Relaxed structures: Im-3m Ta(110) on I4/mmm Sr4P2O(001)

6 cells of Ta(110) on 2 of Sr4P2O(001), with [1-10] along [010]; the film is strained by +2.9% and −2.9% in the plane and +0.5% along its normal. The learned potential PET-MAD placed the film on the substrate, for up to three pairs of terminations. DFT then relaxed up to 6 Å on each side of the interface, with the rest of the substrate held and the rest of the film rigid, and the same atoms of each slab alone.

The interface (O6P12Sr24Ta30), relaxed in r2SCAN+rVV10:
72
Lattice="4.796 0 0 0 9.592 0 0 0 46.08" pbc="T T F"
Sr 0.003 0.01 6.527
Sr 0.003 4.805 6.527
P 2.391 2.393 7.093
P 2.391 7.189 7.093
O 4.795 4.795 9.12
O 4.795 9.591 9.12
Sr 2.397 0 9.236
Sr 4.793 2.398 9.24
Sr 2.397 4.796 9.236
Sr 4.793 7.194 9.24
P 2.398 2.398 11.447
P 2.398 7.194 11.447
Sr 0 0 12.084
Sr 0 4.796 12.084
Sr 2.398 2.398 14.475
Sr 2.398 7.194 14.475
P 0 0 15.111
P 0 4.796 15.111
Sr 2.398 0 17.266
Sr 0 2.398 17.266
O 2.398 2.398 17.266
Sr 2.398 4.796 17.266
Sr 0 7.194 17.266
O 2.398 7.194 17.266
P 0 0 19.421
P 0 4.796 19.421
Sr 2.398 2.398 20.057
Sr 2.398 7.194 20.057
Sr 0 0 22.449
Sr 0 4.796 22.449
P 2.398 2.398 23.085
P 2.398 7.194 23.085
O 0 0.031 25.099
O 0 4.764 25.099
Sr 0 7.194 25.06
Sr 2.398 4.803 25.159
Sr 2.398 9.584 25.16
Sr 0 2.397 25.438
P 2.399 7.193 27.225
Sr 0.001 5.14 27.787
Sr 0.001 9.246 27.787
P 2.393 2.395 28.109
Ta 2.398 7.191 29.959
Ta 0 2.395 30.17
Ta 2.398 0.755 30.273
Ta 2.398 4.035 30.272
Ta 0 5.614 30.621
Ta 0 8.768 30.621
Ta 0 0.86 32.631
Ta 2.398 2.395 32.588
Ta 0 3.929 32.631
Ta 2.398 5.611 32.588
Ta 2.398 8.771 32.588
Ta 0 7.191 32.737
Ta 2.399 0.796 34.988
Ta 0.001 2.394 34.988
Ta 2.399 3.993 34.988
Ta 0.001 5.592 34.988
Ta 2.399 7.19 34.988
Ta 0.001 8.789 34.988
Ta 0.002 0.795 37.356
Ta 2.4 2.393 37.356
Ta 0.002 3.992 37.356
Ta 2.4 5.591 37.356
Ta 0.002 7.189 37.356
Ta 2.4 8.788 37.356
Ta 2.405 0.792 39.58
Ta 0.007 2.391 39.58
Ta 2.405 3.99 39.58
Ta 0.007 5.588 39.58
Ta 2.405 7.187 39.58
Ta 0.007 8.785 39.58

The strained slab of Im-3m Ta(110) alone (Ta30), relaxed in r2SCAN+rVV10:
30
Lattice="4.796 0 0 0 9.592 0 0 0 22.4" pbc="T T F"
Ta 2.394 0.791 6.634
Ta 4.79 2.389 6.634
Ta 2.395 3.988 6.634
Ta 4.791 5.587 6.634
Ta 2.395 7.185 6.634
Ta 4.79 8.784 6.634
Ta 4.791 0.791 8.883
Ta 2.394 2.389 8.883
Ta 4.792 3.988 8.883
Ta 2.394 5.587 8.883
Ta 4.792 7.185 8.883
Ta 2.394 8.784 8.883
Ta 2.395 0.791 11.201
Ta 4.793 2.389 11.201
Ta 2.395 3.988 11.201
Ta 4.793 5.587 11.201
Ta 2.395 7.185 11.201
Ta 4.793 8.784 11.201
Ta 4.794 0.789 13.569
Ta 2.396 2.388 13.569
Ta 4.794 3.987 13.569
Ta 2.396 5.585 13.569
Ta 4.794 7.184 13.569
Ta 2.396 8.783 13.569
Ta 2.401 0.787 15.793
Ta 0.004 2.386 15.793
Ta 2.401 3.984 15.793
Ta 0.004 5.583 15.793
Ta 2.401 7.182 15.793
Ta 0.004 8.78 15.793
